Relaxed point defects in ZnOH (Pmn21)

Each is one defect in a periodic cell, named by the atoms that it adds and removes. Nearby atoms may have rearranged, and its site needn't be the most stable one. Unless it was free, the lattice is the bulk crystal's, which may come from another functional.

One Zn vacancy (H32O32Zn31), relaxed in r2SCAN:
95
Lattice="6.3967 -8.7405 0 6.3967 8.7405 0 -19.1902 0 9.1764" pbc="T T T"
O 4.806 -2.356 1.019
O 7.987 -2.356 1.019
O 1.599 -2.336 1.002
O 4.798 6.405 1.002
H 1.621 -4.968 1.075
O -1.601 0.806 1.128
O 1.601 0.806 1.128
O 4.805 0.758 1.123
O 7.989 0.758 1.123
H 4.776 3.772 1.075
H 4.882 -4.888 1.247
H 1.515 3.853 1.247
H 1.602 -3.174 1.502
H 4.766 -3.223 1.473
H 1.63 5.517 1.473
H 4.794 5.566 1.502
Zn 1.608 -6.198 2.008
Zn 4.788 2.542 2.008
Zn -1.598 2.549 2.073
Zn 1.598 2.549 2.073
Zn -1.594 -0.787 2.276
Zn 1.594 -0.787 2.276
Zn 4.73 -0.817 2.261
Zn 1.666 7.923 2.261
O 0 -6.437 3.286
O -3.215 2.29 3.316
O 3.215 2.29 3.316
H 0 -3.87 3.384
H -3.167 -3.819 3.365
O 0 -0.858 3.402
O -6.397 -0.784 3.407
O -3.182 -0.821 3.411
O 3.182 -0.821 3.411
O 0 2.268 3.368
H -3.229 4.921 3.365
H 0 -5.566 3.736
H -3.17 -5.603 3.802
H -3.227 3.138 3.802
H 0 3.028 3.971
H -6.397 -1.516 4.055
Zn -3.257 -2.62 4.341
Zn 0 -2.635 4.317
Zn -3.14 6.121 4.341
Zn -3.197 -8.009 4.59
Zn -3.2 0.732 4.59
Zn 0 0.67 4.602
Zn -6.397 0.85 4.633
O -8.022 -2.248 5.531
O -4.771 -2.248 5.531
H -7.94 -4.985 5.626
H -4.854 -4.985 5.626
O -1.59 -2.357 5.591
O -4.807 6.383 5.591
O -11.191 0.755 5.719
O -7.999 0.803 5.721
O -4.795 0.803 5.721
O -1.602 0.755 5.719
H -8.008 3.801 5.694
H -4.786 3.801 5.694
H -7.748 -3.1 5.902
H -5.046 -3.1 5.902
H -8.003 5.534 6.073
H -4.791 5.534 6.073
Zn -7.985 -6.194 6.592
Zn -11.205 2.546 6.592
Zn -8.009 2.574 6.632
Zn -4.785 2.574 6.632
Zn -7.984 -0.82 6.848
Zn -4.81 -0.82 6.848
Zn -11.183 -0.826 6.872
Zn -8.007 7.915 6.872
O -9.574 -6.436 7.893
O -12.793 2.283 7.891
O -9.617 2.304 7.893
O -6.397 2.316 7.903
H -12.793 -3.872 8.007
H -9.651 -3.88 8.036
O -16.001 -0.825 8.009
O -12.793 -0.849 7.999
O -9.586 -0.825 8.009
O -6.397 -0.81 8.01
H -12.793 4.907 7.974
H -9.539 4.861 8.036
H -12.793 -5.571 8.38
H -9.557 -5.583 8.373
H -12.793 3.127 8.384
H -9.633 3.157 8.373
Zn -16.005 -2.597 8.888
Zn -12.793 -2.617 8.904
Zn -9.582 -2.597 8.888
Zn -12.793 6.15 8.891
Zn -12.793 -7.982 9.164
Zn -15.994 0.748 9.159
Zn -12.793 0.725 9.15
Zn -9.593 0.748 9.159
